Relaxed surfaces of Si2AlS (P-3m1)

Miller indices refer to the conventional cell with roughly a = 3.7 Å, c = 29.5 Å. A slab's termination, or an adsorbate's site, needn't be the most stable one. Unless it was free, the lattice is the bulk crystal's, which may come from another functional.

A (0001) slab (4 Al, 4 S and 8 Si atoms), relaxed in r2SCAN with the first 9 atoms held:
16
Lattice="3.7484 0 0 -1.8742 3.2462 0 0 0 38.9587" pbc="T T F"
Si 1.874 1.082 13.513
Si 0 0 14.339
Si 0 0 16.692
Si 0 2.164 17.518
Si 0 2.164 19.871
Si 1.874 1.082 20.702
Al 1.874 1.082 23.133
S 0 0 24.071
S 1.874 1.082 27.52
S 0 0 6.96
Al 0 2.164 7.898
Si 0 2.164 10.329
Si 1.874 1.082 11.16
Al 0 0 28.475
Al 0 0 31.044
S 0 2.164 31.999

A (01-11) slab (16 Al, 16 S and 32 Si atoms), relaxed in r2SCAN with the first 26 atoms held:
64
Lattice="3.7484 0 0 -1.8742 28.6719 0 0 0 26.5551" pbc="T T F"
Si 1.874 2.112 10.901
S 1.874 20.171 11.021
Al 0 7.814 11.34
Al 1.874 15.796 11.519
Si 0 5.398 11.615
Si 0 23.642 11.714
Al 1.874 13.244 11.81
Al 0 21.226 11.99
S 1.874 8.868 12.309
Si 1.874 26.927 12.429
S 0 16.867 12.486
Si 1.874 24.59 12.696
Si 1.874 1.537 13.144
Si 0 27.87 13.411
Si 0 4.817 13.86
Si 0 2.48 14.126
S 1.874 12.54 14.069
S 0 20.539 14.246
Al 1.874 8.181 14.565
Al 0 16.163 14.745
Si 1.874 5.765 14.841
Si 1.874 24.009 14.94
Al 0 13.611 15.036
Al 1.874 21.593 15.215
S 0 9.236 15.534
Si 0 27.295 15.655
Si 0 3.544 6.919
Si 0 28.562 7.347
Si 0 1.238 7.545
S 1.874 11.859 7.824
S 0 20.026 7.835
Si 1.874 4.368 8.04
Al 1.874 6.672 8.574
Al 0 12.655 8.715
Al 1.874 20.79 8.759
Al 0 15.257 8.883
Si 1.874 23.268 8.931
S 0 8.016 9.023
Si 0 26.874 9.061
S 1.874 16.616 9.319
Si 0 24.504 9.301
Si 0 1.181 9.906
Si 1.874 27.561 10.232
Si 1.874 4.464 10.532
S 0 12.123 11.023
S 1.874 17.284 15.532
Si 0 24.943 16.023
Si 0 1.846 16.323
Si 1.874 28.226 16.649
S 0 12.791 17.236
Si 1.874 4.903 17.254
Si 1.874 2.533 17.494
S 1.874 21.391 17.532
Si 0 6.139 17.625
Al 1.874 14.15 17.672
Al 0 8.617 17.796
Al 1.874 16.752 17.84
Al 0 22.735 17.981
Si 0 25.039 18.515
S 1.874 9.381 18.72
S 0 17.548 18.731
Si 1.874 28.169 19.01
Si 1.874 0.845 19.208
Si 1.874 25.864 19.636

A (1 2 -3 12) slab (40 Al, 40 S and 80 Si atoms), relaxed in r2SCAN with the first 53 atoms held:
160
Lattice="9.9174 0 0 -2.8336 32.0675 0 0 0 25.053" pbc="T T F"
S 0.708 5.91 10.237
Si 0 1.24 10.348
Si 2.125 2.166 10.33
Al 8.501 4.889 10.304
S 1.417 9.913 10.47
S 7.084 6.474 11.327
S 8.501 15.394 11.32
Si 6.375 1.804 11.438
Si 8.501 2.729 11.42
Al 4.959 5.453 11.394
Al 6.375 14.358 11.395
Si 0 24.067 11.441
Si -1.417 27.642 11.435
Si 4.959 30.296 11.445
Si 7.084 31.218 11.429
Al 0 11.513 11.484
Al 1.417 20.418 11.486
Si 7.792 23.141 11.459
Si 6.375 26.72 11.451
S 7.792 10.477 11.56
S -0.708 19.397 11.553
S 3.542 7.037 12.417
S 4.959 15.957 12.41
Si 2.834 2.367 12.528
Si 4.959 3.293 12.51
Al 1.417 6.016 12.484
Al 2.834 14.921 12.485
Si 4.25 23.705 12.549
Si 6.375 24.63 12.531
Si 2.834 27.284 12.541
Si 4.959 28.206 12.525
Si 1.417 30.859 12.535
Si 3.542 31.781 12.519
S 4.25 11.04 12.65
Al 6.375 12.076 12.574
S 5.667 19.96 12.643
Al 7.792 20.981 12.576
S 0 7.6 13.507
S 1.417 16.521 13.5
Si 2.834 0.277 13.609
Si 9.209 2.93 13.618
Si 1.417 3.856 13.6
Al 7.792 6.579 13.574
Al -0.708 15.485 13.575
Si 0.708 24.268 13.639
Si 2.834 25.194 13.621
Si -0.708 27.847 13.631
Si 1.417 28.769 13.615
Si -2.125 31.423 13.625
S 0.708 11.603 13.74
Al 2.834 12.639 13.664
S 2.125 20.524 13.733
Al 4.25 21.545 13.666
Si 0.402 31.949 6.898
Si 1.29 29.657 7.008
S 1.378 4.242 7.088
S 1.292 8.572 7.071
Si 3.053 28.051 7.162
Si 3.333 21.322 7.282
Si 1.829 24.996 7.271
Si -0.426 28.195 7.485
Si -1.772 31.541 7.48
Al 9.493 3.146 7.589
S 1.99 12.228 7.571
Si 1.445 22.667 7.735
Si 4.159 32.002 7.78
Al -0.531 9.474 7.899
Si 5.357 28.504 7.946
S 4.93 14.224 7.985
Si -0.295 25.934 7.971
Si -2.354 29.36 7.952
Si 9.164 0.828 8.108
S 7.788 4.688 8.113
Al -0.188 11.978 8.174
S 0.387 18.29 8.158
S 7.482 8.576 8.29
Al 2.36 10.055 8.282
S -1.208 13.944 8.316
Al 2.15 19.565 8.472
Si 7.439 25.201 8.504
Al 5.783 3.665 8.635
Si -0.587 21.854 8.599
Al 6.521 13.085 9.036
Si 4.883 22 9.082
Si 7.214 22.974 9.121
Si 3.354 25.456 9.128
Si 5.56 26.481 9.134
Si 3.521 0.618 9.179
Si 5.746 1.352 9.179
Al 2.103 4.334 9.193
S 4.291 5.313 9.158
S 4.425 9.624 9.204
Al 6.714 10.487 9.207
Al 3.314 13.329 9.208
S 6.659 18.698 9.199
Al -1.157 19.481 9.244
Si 4.265 30.13 9.217
Si 2.118 29.137 9.287
Si -1.494 29.691 10.238
S 2.015 14.974 10.287
Al 5.19 19.934 10.329
Si 1.3 22.525 10.261
Si 3.511 23.447 10.326
Si -0.02 26.141 10.347
Si 2.134 27.036 10.345
Si 0.651 30.643 10.33
Al -0.04 13.898 10.352
S 3.007 18.99 10.549
Al 3.454 11.178 10.572
Al -0.738 13.172 14.617
Si 7.762 4.428 14.741
Al 4.107 7.091 14.697
Al 5.704 16.09 14.672
Al 0.651 22.06 14.65
Si -0.706 25.775 14.728
Si 5.642 28.541 14.706
Si -2.089 29.363 14.738
Si 6.996 0.086 14.778
Si 9.248 0.809 14.812
Si 5.659 3.308 14.816
S 6.335 7.916 14.763
S -1.47 21.127 14.791
Si 7.042 24.914 14.75
Al 5.809 13.554 14.855
S 8.034 16.921 14.923
S 7.327 11.89 15.039
Si 3.908 4.706 15.388
S 4.63 17.831 15.521
Al 2.657 16.882 15.579
Si 4.097 29.98 15.559
Al 0.847 7.786 15.749
S 2.9 8.611 15.727
Si 3.669 0.549 15.838
S 3.782 12.53 15.774
S 4.874 21.757 15.912
Al 7.055 22.729 15.856
Si 5.841 26.572 15.921
Si 2.071 28.915 15.938
Si 1.841 3.801 15.973
Si 3.517 25.805 16.007
Al 2.576 14.411 16.088
Si 5.809 1.465 16.269
Al -0.191 16.228 16.254
Al 3.409 23.455 16.382
Si 0.405 30.426 16.434
Si 1.65 1.484 16.49
Si 0.297 5.488 16.455
Al 7.819 7.314 16.502
S 0.308 14.026 16.627
S -0.725 8.982 16.809
S 1.358 22.51 16.847
Si -0.134 26.4 16.944
S 1.122 17.746 16.991
Si -1.79 30.072 17.011
Si 8.097 4.963 17.073
Si -2.191 27.68 17.074
Si 9.764 0.221 17.181
Al -0.385 24.035 17.385
Si 2.109 27.121 17.443
S 7.824 22.808 17.942
